Relaxed surfaces of HfO5Ba3 (P4/mmm)

Miller indices refer to the conventional cell with roughly a = 4.1 Å, c = 9.4 Å. A slab's termination, or an adsorbate's site, needn't be the most stable one. Unless it was free, the lattice is the bulk crystal's, which may come from another functional.

A (001) slab (6 Ba, 2 Hf and 10 O atoms), relaxed in r2SCAN with the first 8 atoms held:
18
Lattice="4.1295 0 0 0 4.1295 0 0 0 32.1249" pbc="T T F"
Hf 0 0 12.638
O 2.065 0 12.638
O 0 2.065 12.638
O 0 0 14.749
Ba 2.065 2.065 14.661
Ba 0 0 17.376
O 2.065 2.065 17.376
O 0 0 20.004
Ba 0 0 7.965
O 2.065 2.065 8.083
O 0 0 10.503
Ba 2.065 2.065 10.634
Ba 2.065 2.065 20.084
Hf 0 0 22.138
O 2.065 0 22.129
O 0 2.065 22.129
Ba 2.065 2.065 24.114
O 0 0 24.203

A (110) slab (12 Ba, 4 Hf and 20 O atoms), relaxed in r2SCAN:
36
Lattice="5.84 0 0 0 9.4762 0 0 0 27.4799" pbc="T T F"
O 4.742 0 8.279
Hf 3.142 0 9.387
O 2.767 2.04 9.364
Ba 0.067 2.071 9.351
Ba 0.067 7.405 9.351
O 2.767 7.436 9.364
Ba 3.018 4.738 9.502
O 5.571 4.738 9.742
O 1.279 0 10.621
O 4.194 0 11.033
O 2.837 4.738 12.105
Hf 0.057 0 12.263
Ba 2.926 2.03 12.29
O 5.827 2.101 12.269
Ba 0.027 4.738 12.272
Ba 2.926 7.446 12.29
O 5.827 7.375 12.269
O 1.593 0 13.612
O 4.513 0 13.868
Hf 2.977 0 15.217
Ba 0.006 2.03 15.19
O 2.907 2.101 15.21
Ba 2.947 4.738 15.208
Ba 0.006 7.446 15.19
O 2.907 7.375 15.21
O 5.757 4.738 15.374
O 1.274 0 16.447
O 4.199 0 16.859
O 2.651 4.738 17.738
Ba 0.098 4.738 17.978
Hf 0.222 0 18.093
O 5.687 2.04 18.116
Ba 2.987 2.071 18.129
Ba 2.987 7.405 18.129
O 5.687 7.436 18.116
O 1.822 0 19.201

A (100) slab (9 Ba, 3 Hf and 15 O atoms), relaxed in r2SCAN with the first 9 atoms held:
27
Lattice="4.1295 0 0 0 9.4762 0 0 0 26.1237" pbc="T T F"
Hf 0 0 12.029
O 2.065 0 12.029
O 0 2.111 12.029
Ba 0 4.738 12.029
O 0 7.366 12.029
O 0 0 14.094
Ba 2.065 2.022 14.094
O 2.065 4.738 14.094
Ba 2.065 7.454 14.094
O 2.065 0 7.778
Hf 0 0 7.966
O 0 2.09 8.136
Ba 0 4.738 8.066
O 0 7.386 8.136
O 2.065 4.738 9.728
O 0 0 9.942
Ba 2.065 1.995 9.86
Ba 2.065 7.481 9.86
Ba 0 4.738 16.104
O 2.065 0 16.172
Hf 0 0 16.261
O 0 2.102 16.279
O 0 7.374 16.279
O 2.065 4.738 17.733
Ba 2.065 2.109 18.075
Ba 2.065 7.368 18.075
O 0 0 18.294

A (211) slab (36 Ba, 12 Hf and 60 O atoms), relaxed in r2SCAN:
108
Lattice="10.3369 0 0 -3.7382 17.2484 0 0 0 26.6759" pbc="T T F"
O 5.72 10.691 7.803
Ba 5.78 1.619 8.14
O 0.805 1.71 8.05
Ba 0.597 6.737 8.51
Ba 3.976 15.294 8.46
O 3.572 2.386 8.652
O 6.364 16.236 8.846
Hf 1.672 3.235 8.874
O 3.274 7.937 8.932
Hf 4.889 11.948 8.948
O 3.081 12.783 8.864
O 1.79 16.559 8.939
Ba -1.321 17.149 8.997
O -0.098 4.328 9.139
Ba 6.008 8.543 9.158
O 8.58 7.365 9.317
O 2.542 5.053 9.528
O 5.973 13.422 9.657
Ba 9.415 1.306 9.944
Ba 7.749 5.077 9.875
Ba 0.644 13.535 9.959
O 6.768 2.227 10.34
Ba 2.223 9.905 10.291
O -1.677 14.64 10.338
O 5.321 5.991 10.362
Hf 3.392 6.671 10.442
Hf 6.683 15.211 10.509
O 4.788 10.873 10.56
O 1.574 2.47 10.681
O 1.322 7.383 10.974
O -0.035 11.249 11.002
O 4.587 15.759 10.978
Ba 4.311 3.368 11.097
Ba 7.753 11.908 11.269
O -2.972 16.97 11.44
Ba 2.232 16.929 11.492
Ba -1.089 8.287 11.576
O 4.08 8.284 11.651
Ba 0.668 4.765 11.871
O 6.87 9.312 11.933
Ba 3.968 13.348 12.048
O 3.564 0.635 12.061
O 1.431 14.281 12.331
Hf 1.629 1.325 12.426
O 3.211 5.613 12.379
O 8.454 5.614 12.356
O 6.636 14.295 12.445
Hf 4.96 9.931 12.48
O -0.302 2.066 12.854
O 3.029 10.721 12.862
Ba 5.934 6.65 12.951
Ba -1.074 15.271 12.98
Ba 7.632 3.014 13.218
O 5.803 11.661 13.28
O 2.445 2.979 13.396
Ba 0.616 11.626 13.458
Ba 2.315 7.99 13.725
Ba 5.584 16.618 13.696
O 5.219 3.919 13.814
O -1.786 12.574 13.822
O 1.613 0.345 14.231
Hf 3.289 4.709 14.196
Hf 6.62 13.315 14.249
O 6.818 0.359 14.345
O -0.205 9.026 14.32
O 5.037 9.027 14.297
Ba 4.281 1.292 14.628
O 4.684 14.005 14.615
O 1.378 5.328 14.743
Ba 7.581 9.875 14.805
O 4.169 6.356 15.025
Ba -1 6.353 15.1
O -2.854 14.919 15.236
Ba 2.278 14.959 15.184
Ba 0.496 2.732 15.407
Ba 3.938 11.272 15.579
O 8.283 3.391 15.674
O 6.926 7.257 15.702
O -0.076 16.129 15.697
O 6.674 12.17 15.995
O 3.461 3.767 16.116
Hf 4.856 7.969 16.234
Hf -2.172 16.677 16.167
O 9.926 0 16.337
O 2.927 8.649 16.314
O 1.481 12.413 16.336
Ba 6.025 4.735 16.385
Ba 7.604 1.105 16.717
Ba -1.167 13.334 16.731
Ba 0.499 9.563 16.801
O 2.275 1.218 17.019
O 5.706 9.587 17.148
O -0.332 7.275 17.359
Ba 2.24 6.097 17.518
O -1.991 10.312 17.537
Hf 3.359 2.692 17.728
O 4.974 6.703 17.744
Ba 5.831 14.74 17.679
O 2.72 15.329 17.737
O 5.167 1.857 17.812
Hf 6.576 11.405 17.802
O -1.854 15.653 17.83
O 4.676 12.254 18.024
Ba 7.651 7.903 18.166
Ba 0.534 16.594 18.216
Ba 2.469 13.021 18.536
O 7.443 12.93 18.626
O 2.528 3.949 18.873

A (211) slab (18 Ba, 6 Hf and 30 O atoms), relaxed in r2SCAN with the first 21 atoms held:
54
Lattice="9.2338 0 0 -3.6935 9.6545 0 0 0 26.2891" pbc="T T F"
Ba 4.617 2.868 11.138
O 0 0.883 11.525
Ba -1.847 5.71 11.525
Ba 0.923 8.552 11.912
O 7.387 3.131 12.028
O 2.77 1.06 12.432
Hf 7.387 1.06 12.432
O 0.923 5.887 12.432
O 3.694 8.643 12.835
Ba 0.923 3.222 12.951
O 5.54 1.236 13.338
Ba 3.694 6.064 13.338
Ba -2.77 8.906 13.725
O 3.694 3.485 13.841
Hf 3.694 1.413 14.244
O 8.31 1.413 14.244
O 6.464 6.24 14.244
O 0 8.996 14.648
Ba 6.464 3.575 14.764
O 1.847 1.59 15.151
Ba 0 6.417 15.151
O 7.34 0.111 8.012
Ba 5.708 4.822 8.126
Ba -0.951 7.988 8.499
O 5.751 2.494 8.64
O 0.95 0.202 8.874
Hf 5.646 0.423 8.877
O -1.274 5.37 8.98
Ba -0.771 2.301 9.07
O 1.518 8.017 9.163
O 3.704 0.651 9.66
Ba 1.769 5.436 9.9
Ba 4.67 8.341 9.963
O 4.501 5.499 10.225
O 1.718 2.886 10.355
Hf 1.869 0.811 10.528
O 6.443 0.599 10.654
O -1.729 8.281 10.999
Ba 2.856 9.153 15.439
O -0.176 3.825 15.742
O 2.876 6.484 15.67
O 4.593 1.831 16.113
Hf 0.035 1.681 16.19
O 5.602 9.279 16.344
Ba 2.683 3.918 16.482
Ba 5.569 6.726 16.814
O 7.373 1.776 17.152
O -1.209 6.684 17.404
Ba -1 9.544 17.515
Hf 5.55 2.148 17.784
O 1.072 2.317 17.764
O 5.554 4.129 17.808
Ba -0.881 4.342 18.209
O 4.583 0.921 18.862

A (210) slab (18 Ba, 6 Hf and 30 O atoms), relaxed in r2SCAN with the first 18 atoms held:
54
Lattice="9.2338 0 0 0 9.4762 0 0 0 25.9572" pbc="T T F"
O 3.694 0 11.594
Ba 8.31 2.022 11.594
O 8.31 4.738 11.594
Ba 8.31 7.454 11.594
Hf 1.847 0 12.517
O 6.464 0 12.517
O 1.847 2.111 12.517
Ba 1.847 4.738 12.517
O 1.847 7.366 12.517
O 0 0 13.44
Ba 4.617 2.022 13.44
O 4.617 4.738 13.44
Ba 4.617 7.454 13.44
O 2.77 0 14.364
Hf 7.387 0 14.364
O 7.387 2.111 14.364
Ba 7.387 4.738 14.364
O 7.387 7.366 14.364
O 1.837 0 8.034
Ba 6.487 2.201 8.157
Ba 6.487 7.275 8.157
O 6.663 4.738 8.5
O 4.717 0 8.774
O 8.989 2.058 8.762
O 8.989 7.418 8.762
Hf 0.107 0 8.861
Ba 9.231 4.738 9.077
O 7.353 0 9.63
Ba 2.811 1.914 9.604
Ba 2.811 7.562 9.604
O 2.587 4.738 10.086
Hf 5.531 0 10.6
O 5.551 2.124 10.583
O 5.551 7.352 10.583
O 0.879 0 10.665
Ba 5.381 4.738 10.779
O 5.532 0 15.207
Ba 1.046 2.021 15.277
Ba 1.046 7.455 15.277
O 0.891 4.738 15.739
O 3.713 2.121 16.024
O 3.713 7.356 16.024
Ba 3.817 4.738 16.095
Hf 3.742 0 16.34
O 8.269 0 16.281
O 6.592 4.738 16.872
O 1.776 0 17.086
Ba 6.365 1.988 17.128
Ba 6.365 7.488 17.128
O 4.941 0 17.881
Hf 0.045 0 17.959
Ba 8.876 4.738 17.979
O 8.737 1.861 18.374
O 8.737 7.616 18.374

A (312) slab (27 Ba, 9 Hf and 45 O atoms), relaxed in r2SCAN with the first 34 atoms held:
81
Lattice="11.1312 0 0 5.0034 11.5315 0 0 0 27.691" pbc="T T F"
O 5.566 2.958 11.677
Hf 11.131 2.958 11.677
Ba 13.633 8.723 11.677
O 9.334 2.003 12.238
Ba 6.345 7.808 12.214
O 10.365 4.769 12.306
O 7.301 10.534 12.306
Ba 3.254 1.729 12.398
O 11.396 7.535 12.375
Ba 7.098 0.814 12.936
O 4.034 6.58 12.936
Hf 9.599 6.58 12.936
O 7.802 5.625 13.496
Ba 15.945 11.431 13.473
O 11.897 2.625 13.565
O 8.833 8.391 13.565
O 9.864 11.157 13.634
Ba 12.853 5.351 13.657
Ba 5.566 4.436 14.195
Hf 8.067 10.202 14.195
O 13.633 10.202 14.195
Ba 9.409 3.521 14.732
O 2.298 0.482 14.824
O 10.365 6.247 14.824
O 6.271 9.247 14.755
O 3.329 3.248 14.893
Ba 11.321 8.974 14.916
Hf 1.532 2.293 15.453
O 7.098 2.293 15.453
Ba 4.034 8.059 15.453
O 10.866 1.338 16.014
Ba 7.877 7.144 15.991
O 11.897 4.104 16.083
O 8.833 9.87 16.083
Ba 12.025 9.295 8.235
O 3.892 3.331 8.642
Ba 4.896 8.589 8.629
O 5.543 11.291 8.62
Ba 1.678 2.328 8.716
O 8.845 5.487 8.688
O 10.033 8.167 8.873
Hf 8.194 7.221 9.222
O 13.586 7.736 9.236
Ba 5.393 1.673 9.357
O 6.218 6.643 9.583
O 7.369 9.139 9.643
Ba 9.588 0.606 9.83
O 10.377 3.117 9.792
Ba 11.239 5.86 9.788
O 3.335 0.451 9.988
O 12.141 10.854 10.248
Ba 4.059 5.132 10.33
Hf 6.601 10.889 10.309
Ba 8.017 4.218 10.846
O 4.773 9.865 10.954
O 0.777 1.113 11.139
O 1.758 3.951 11.09
O 8.737 6.924 11.083
Ba 9.74 9.664 11.151
Ba 4.832 1.029 16.114
O 12.892 6.956 16.149
Ba 8.597 0.048 16.506
O 5.629 5.625 16.465
Hf 11.075 5.911 16.829
O 9.37 4.813 17.218
Ba 3.246 4.77 17.282
Ba 6.167 10.543 17.328
O 2.308 1.949 17.417
O 14.827 9.604 17.448
O 11.383 10.331 17.417
O 10.375 7.738 17.488
Ba 6.969 3.992 17.743
Hf 9.422 9.516 17.913
O 7.685 8.656 18.167
Ba 12.838 8.344 18.443
O 12.143 5.523 18.501
O 4.786 2.885 18.553
Ba 11.279 3.172 18.724
O 8.835 11.291 18.785
Hf 3.344 1.661 19.074
O 1.947 2.262 20.207

A (311) slab (24 Ba, 8 Hf and 40 O atoms), relaxed in r2SCAN with the first 33 atoms held:
72
Lattice="10.3369 0 0 4.949 12.0844 0 0 0 27.084" pbc="T T F"
Ba 2.679 3.136 11.41
O 5.234 9.145 11.422
O 5.168 2.117 11.781
O 10.337 2.117 11.781
Ba 7.643 8.159 11.781
O 12.811 8.159 11.781
O 10.052 7.172 12.14
Ba 7.658 1.097 12.152
Hf 11.987 6.38 12.428
O 3.585 5.588 12.716
Ba 5.978 11.663 12.704
Ba 5.993 4.601 13.075
O 11.162 4.601 13.075
O 8.468 10.643 13.075
O 13.636 10.643 13.075
O 8.402 3.615 13.433
Ba 10.957 9.624 13.445
Hf 10.337 2.822 13.721
O 1.935 2.03 14.009
Ba 4.329 8.105 13.997
Ba 4.344 1.043 14.368
O 9.512 1.043 14.368
O 6.818 7.086 14.368
O 11.987 7.086 14.368
O 6.752 0.057 14.727
Ba 9.308 6.066 14.739
Hf 13.636 11.349 15.015
Ba 2.679 4.547 15.291
O 5.234 10.556 15.303
O 5.168 3.528 15.662
O 10.337 3.528 15.662
Ba 7.643 9.57 15.662
O 12.811 9.57 15.662
O 10.281 0.266 8.022
Ba 12.968 11.714 8.364
Ba 6.104 10.31 8.992
O 13.693 9.242 9.146
O 11.282 3.151 9.39
Ba 6.15 3.18 9.529
O 8.317 2.073 9.592
Hf 10.487 1.407 9.695
Ba 10.945 8.299 9.739
O 8.57 9.401 9.756
Ba 4.172 6.776 10.201
O 1.894 0.429 10.276
O 6.412 5.293 10.534
O 12.059 5.865 10.469
O 14.429 11.728 10.569
Ba 9.616 4.529 10.699
O 11.694 10.69 10.749
Ba 9.215 11.632 10.782
Hf 13.663 9.95 11.101
Ba 7.621 2.616 15.958
O 10.216 8.755 16.02
Hf 11.971 7.694 16.22
Ba 1.095 1.024 16.551
O 3.55 7.181 16.631
O 3.714 0.331 16.726
Ba 6.186 6.238 16.95
O 8.729 0.051 16.964
O 11.143 6.013 16.981
O 8.464 4.843 17.08
Ba 10.821 11.1 17.186
O 1.935 3.351 17.55
Hf 10.352 4.191 17.514
O 6.5 8.527 17.527
Ba 4.374 9.54 17.893
Ba 4.301 2.472 18.007
O 9.668 2.45 18.429
O 6.562 1.24 18.466
Hf 8.474 0.864 18.749
O 13.909 11.38 19.668

A (312) slab (27 Ba, 9 Hf and 45 O atoms), relaxed in r2SCAN with the first 33 atoms held:
81
Lattice="11.1312 0 0 5.0034 11.5315 0 0 0 27.3144" pbc="T T F"
O 7.802 5.625 11.7
Ba 15.945 11.431 11.677
O 11.897 2.625 11.769
O 8.833 8.391 11.769
O 9.864 11.157 11.838
Ba 12.853 5.351 11.861
Ba 5.566 4.436 12.398
Hf 8.067 10.202 12.398
O 13.633 10.202 12.398
Ba 9.409 3.521 12.936
O 2.298 0.482 13.028
O 10.365 6.247 13.028
O 6.271 9.247 12.959
O 3.329 3.248 13.096
Ba 11.321 8.974 13.12
Hf 1.532 2.293 13.657
O 7.098 2.293 13.657
Ba 4.034 8.059 13.657
O 10.866 1.338 14.218
Ba 7.877 7.144 14.195
O 11.897 4.104 14.287
O 8.833 9.87 14.287
Ba 4.786 1.064 14.379
O 12.928 6.87 14.355
Ba 8.63 0.149 14.916
O 5.566 5.915 14.916
Hf 11.131 5.915 14.916
O 2.298 1.961 15.546
O 9.334 4.96 15.477
O 10.365 7.726 15.546
Ba 6.345 10.766 15.453
Ba 3.254 4.687 15.638
O 11.396 10.492 15.614
O 8.014 10.432 7.668
Ba 9.304 0.609 8.123
O 9.968 3.085 8.14
Hf 6.481 10.845 8.707
O 4.778 9.846 8.84
Ba 3.927 5.028 8.898
O 0.91 1.161 9.067
Ba 8.085 4.406 9.12
Ba 9.875 9.561 9.203
O 12.39 10.817 9.17
O 8.651 6.95 9.327
O 1.928 3.892 9.55
Hf 11.162 3.015 9.731
O 5.368 3.441 9.986
Ba 13.62 8.839 10.057
O 9.487 1.781 10.499
O 10.312 4.701 10.537
Ba 6.487 7.73 10.525
O 7.265 10.474 10.462
Ba 3.248 1.824 10.661
O 11.429 7.612 10.675
O 4.09 6.535 11.046
Hf 9.671 6.606 11.047
Ba 7.121 0.811 11.211
Ba 7.088 3.87 16.134
Hf 9.509 9.468 16.291
O 15.163 9.606 16.373
O 7.747 8.498 16.585
O 12.093 5.513 16.723
Ba 10.712 2.874 16.794
O 8.798 11.387 16.877
Ba 12.684 8.212 17.06
O 4.86 2.417 17.24
Ba 5.556 7.311 17.239
O 8.669 1.071 17.332
Hf 2.861 1.592 17.396
O 1.089 0.667 17.742
Ba 6.238 0.214 17.929
O 10.48 9.266 18.008
O 3.488 5.808 18.064
O 6.819 5.339 18.163
Ba 9.438 6.508 18.287
Ba 15.21 11.07 18.425
O 2.457 3.213 18.546
Hf 12.566 5.152 18.618
O 10.762 4.358 18.817
Ba 4.891 4.16 19.198
O 12.107 6.894 19.249

A (101) slab (18 Ba, 6 Hf and 30 O atoms), relaxed in r2SCAN:
54
Lattice="8.2589 0 0 0 10.3369 0 0 0 27.1569" pbc="T T F"
O 0 9.784 8.008
Ba 0 4.347 8.374
Ba 1.88 0.933 8.86
Ba 6.379 0.933 8.86
O 0 6.596 9.178
O 4.129 6.735 9.333
Hf 0 8.604 9.598
O 2.075 8.782 9.838
O 6.184 8.782 9.838
O 4.129 0.427 9.924
O 1.743 3.38 9.901
O 6.516 3.38 9.901
Hf 4.129 8.58 9.91
O 0 0.286 10.682
Ba 2.099 6.005 10.833
Ba 6.159 6.005 10.833
Ba 4.129 2.791 11.407
O 0 7.924 11.699
O 4.129 8.159 11.812
Ba 0 2.652 11.899
Ba 1.929 9.694 12.529
Ba 6.329 9.694 12.529
O 0 5.138 12.652
O 4.129 5.122 12.665
Hf 0 6.985 13.493
O 2.065 1.869 13.578
O 6.194 1.869 13.578
O 2.065 7.038 13.578
O 6.194 7.038 13.578
Hf 4.129 7.09 13.663
O 4.129 8.937 14.505
O 0 8.953 14.492
Ba 2.2 4.381 14.628
Ba 6.059 4.381 14.628
Ba 4.129 1.086 15.258
O 0 5.916 15.345
O 4.129 6.151 15.458
Ba 0 0.947 15.75
Ba 2.03 8.07 16.324
Ba 6.229 8.07 16.324
O 4.129 3.453 16.475
O 0 3.312 17.233
Hf 0 5.495 17.247
O 2.386 0.359 17.256
O 5.873 0.359 17.256
O 2.054 5.293 17.319
O 6.205 5.293 17.319
Hf 4.129 5.471 17.559
O 0 7.34 17.824
O 4.129 7.479 17.979
Ba 2.249 2.805 18.297
Ba 6.01 2.805 18.297
Ba 4.129 9.728 18.783
O 4.129 4.291 19.149

A (301) slab (48 Ba, 16 Hf and 80 O atoms), relaxed in r2SCAN with the first 48 atoms held:
144
Lattice="8.2589 0 0 0 28.727 0 0 0 26.6976" pbc="T T F"
O 0 10.873 11.609
O 4.129 10.873 11.609
Ba 2.065 25.835 11.696
Ba 6.194 25.835 11.696
Ba 0 13.473 11.987
Ba 4.129 13.473 11.987
O 0 27.837 11.987
O 4.129 27.837 11.987
Ba 2.065 1.111 12.277
Ba 6.194 1.111 12.277
O 0 16.073 12.364
O 4.129 16.073 12.364
O 2.065 3.798 12.668
O 6.194 3.798 12.668
Hf 0 18.162 12.668
O 2.065 18.162 12.668
Hf 4.129 18.162 12.668
O 6.194 18.162 12.668
O 0 20.251 12.971
O 4.129 20.251 12.971
Ba 2.065 6.486 13.058
Ba 6.194 6.486 13.058
O 0 8.487 13.349
O 4.129 8.487 13.349
Ba 0 22.851 13.349
Ba 4.129 22.851 13.349
Ba 2.065 10.489 13.64
Ba 6.194 10.489 13.64
O 0 25.451 13.726
O 4.129 25.451 13.726
O 2.065 13.176 14.03
O 6.194 13.176 14.03
Hf 0 27.54 14.03
O 2.065 27.54 14.03
Hf 4.129 27.54 14.03
O 6.194 27.54 14.03
O 0 0.901 14.333
O 4.129 0.901 14.333
Ba 2.065 15.864 14.42
Ba 6.194 15.864 14.42
Ba 0 3.502 14.711
Ba 4.129 3.502 14.711
O 0 17.865 14.711
O 4.129 17.865 14.711
Ba 2.065 19.867 15.002
Ba 6.194 19.867 15.002
O 0 6.102 15.089
O 4.129 6.102 15.089
O 0 0.111 7.991
Ba 0 14.274 8.231
Ba 1.879 1.772 8.449
Ba 6.38 1.772 8.449
O 2.049 18.832 8.471
O 6.21 18.832 8.471
O 0 16.65 8.556
O 4.129 16.815 8.579
Hf 4.129 18.789 8.647
Hf 0 18.792 8.69
Ba 2.056 6.914 9.131
Ba 6.203 6.914 9.131
O 2.048 4.42 9.152
O 6.211 4.42 9.152
O 4.129 9.15 9.234
O 0 9.212 9.229
O 0 20.809 9.158
O 4.129 20.875 9.174
Ba 4.129 23.348 9.471
Ba 0 23.373 9.486
Ba 2.051 10.976 9.637
Ba 6.208 10.976 9.637
O 4.129 1.342 9.667
O 4.129 25.972 9.805
Hf 0 27.975 9.79
O 1.716 13.548 9.932
O 6.543 13.548 9.932
O 0 25.94 9.855
O 2.094 28.178 9.947
O 6.165 28.178 9.947
Hf 4.129 27.952 10.023
Ba 2.154 16.444 10.188
Ba 6.104 16.444 10.188
O 0 1.528 10.359
Ba 4.129 4.015 10.644
O 0 18.466 10.625
O 4.129 18.524 10.622
Ba 0 4.083 10.791
O 0 6.747 10.89
O 4.129 6.697 10.91
Ba 2.077 20.423 10.869
Ba 6.182 20.423 10.869
Hf 4.129 8.777 11.243
O 2.06 23.165 11.215
O 6.198 23.165 11.215
Hf 0 8.804 11.256
O 2.066 8.77 11.308
O 6.193 8.77 11.308
O 2.063 8.205 15.39
Hf 4.129 8.171 15.441
O 6.196 8.205 15.39
Hf 0 8.198 15.455
O 2.069 22.537 15.483
O 6.19 22.537 15.483
O 4.129 10.228 15.808
O 0 10.278 15.788
Ba 2.053 25.278 15.828
Ba 6.206 25.278 15.828
Ba 4.129 12.891 15.907
Ba 0 12.96 16.054
O 0 27.178 16.075
O 4.129 27.235 16.072
O 4.129 15.447 16.339
Ba 1.975 0.531 16.509
Ba 6.284 0.531 16.509
Hf 0 17.75 16.675
O 2.413 3.427 16.765
O 5.846 3.427 16.765
O 2.036 17.524 16.751
O 6.223 17.524 16.751
O 4.129 19.762 16.843
Hf 4.129 17.727 16.907
O 0 19.73 16.892
O 0 15.632 17.031
Ba 2.079 5.998 17.061
Ba 6.18 5.998 17.061
Ba 4.129 22.329 17.212
Ba 0 22.354 17.227
O 0 7.825 17.464
O 4.129 7.763 17.468
O 2.081 12.555 17.546
O 6.178 12.555 17.546
O 0 24.827 17.524
O 4.129 24.893 17.54
Ba 2.073 10.061 17.567
Ba 6.186 10.061 17.567
Hf 4.129 26.91 18.008
O 0 0.16 18.118
O 4.129 0.325 18.142
Hf 0 26.913 18.051
Ba 2.25 15.203 18.249
Ba 6.009 15.203 18.249
O 2.08 26.87 18.226
O 6.179 26.87 18.226
Ba 4.129 2.701 18.467
O 4.129 16.864 18.706

A (201) slab (36 Ba, 12 Hf and 60 O atoms), relaxed in r2SCAN:
108
Lattice="8.2589 0 0 0 19.3971 0 0 0 27.9044" pbc="T T F"
Ba 7.995 4.872 8.266
Ba 2.075 17.002 8.47
Ba 6.204 17.366 8.464
O 2.068 14.68 8.691
O 4.291 19.12 8.728
O 8.14 19.15 8.738
O 8.238 7.144 8.836
O 4.173 7.275 8.935
O 2.062 9.263 8.937
O 6.218 9.321 8.932
Hf 4.142 9.261 9.124
Hf 0.007 9.255 9.155
Ba 2.037 1.572 9.371
Ba 6.214 1.586 9.442
O 1.487 4.065 9.77
O 0.028 11.198 9.764
O 4.123 11.247 9.776
Ba 0.193 13.747 9.953
Ba 3.963 13.753 9.956
O 6.387 4.097 10.144
O 4.351 16.593 10.147
O 8.05 16.581 10.145
Ba 2.156 6.771 10.365
Ba 6.114 6.888 10.538
O 2.075 18.466 10.684
Hf 0.01 18.579 10.767
Hf 4.139 18.589 10.751
O 6.203 18.73 10.851
O 0.019 8.77 11.065
O 4.138 8.866 11.091
O 0.12 1.227 11.22
O 4.018 1.283 11.171
Ba 2.082 10.761 11.439
Ba 6.195 10.854 11.414
Ba 4.342 3.81 11.942
O 2.061 13.466 11.887
Ba 0.051 3.783 12.013
O 6.195 13.472 12.09
Ba 6.197 16.088 12.385
Ba 2.085 16.112 12.462
O 4.105 6.292 12.671
O 0.044 6.285 12.774
O 0.051 18.099 12.773
O 4.107 18.101 12.758
Hf 0.015 8.344 13.086
O 6.203 8.32 13.069
O 2.078 8.393 13.123
Hf 4.137 8.381 13.089
Ba 2.089 0.667 13.311
Ba 6.224 0.651 13.35
O 4.189 10.397 13.638
O 8.22 10.385 13.617
O 6.096 3.341 13.784
Ba 0.015 13.005 13.943
Ba 4.145 13.013 13.962
O 1.966 3.281 14.121
O 0.059 15.622 14.267
O 4.091 15.634 14.288
Ba 2.094 5.971 14.554
Ba 6.219 5.955 14.593
Hf 0.007 17.637 14.816
O 6.207 17.626 14.781
O 2.074 17.699 14.836
Hf 4.145 17.674 14.819
O 4.173 0.336 15.13
O 4.18 7.92 15.131
O 8.237 7.918 15.147
O 8.235 0.33 15.234
Ba 6.215 9.907 15.443
Ba 2.067 9.931 15.52
O 2.066 12.547 15.815
Ba 4.181 2.839 15.891
Ba 0.212 2.812 15.962
O 6.19 12.553 16.018
Ba 2.065 15.165 16.49
Ba 6.211 15.258 16.466
O 8.148 5.339 16.734
O 4.25 5.395 16.684
O 0.008 17.152 16.813
O 4.148 17.249 16.839
O 2.074 7.288 17.053
Hf 4.139 7.44 17.137
Hf 0.01 7.43 17.153
O 6.205 7.553 17.22
Ba 1.985 19.131 17.366
Ba 6.285 19.247 17.539
O 2.257 2.525 17.76
O 0.222 9.426 17.758
O 3.92 9.437 17.76
Ba 8.093 12.266 17.949
Ba 4.322 12.271 17.951
O 5.616 2.557 18.134
O 4.158 14.821 18.14
O 8.253 14.772 18.129
Ba 2.085 5.036 18.462
Ba 6.167 5.049 18.533
Hf 4.137 16.763 18.75
Hf 0.012 16.757 18.78
O 2.089 16.697 18.972
O 6.192 16.756 18.968
O 0.043 18.744 18.97
O 4.108 18.875 19.068
O 0.162 6.898 19.176
O 4.01 6.869 19.166
O 6.197 11.339 19.213
Ba 2.075 8.653 19.44
Ba 6.205 9.017 19.434
Ba 3.865 1.75 19.639
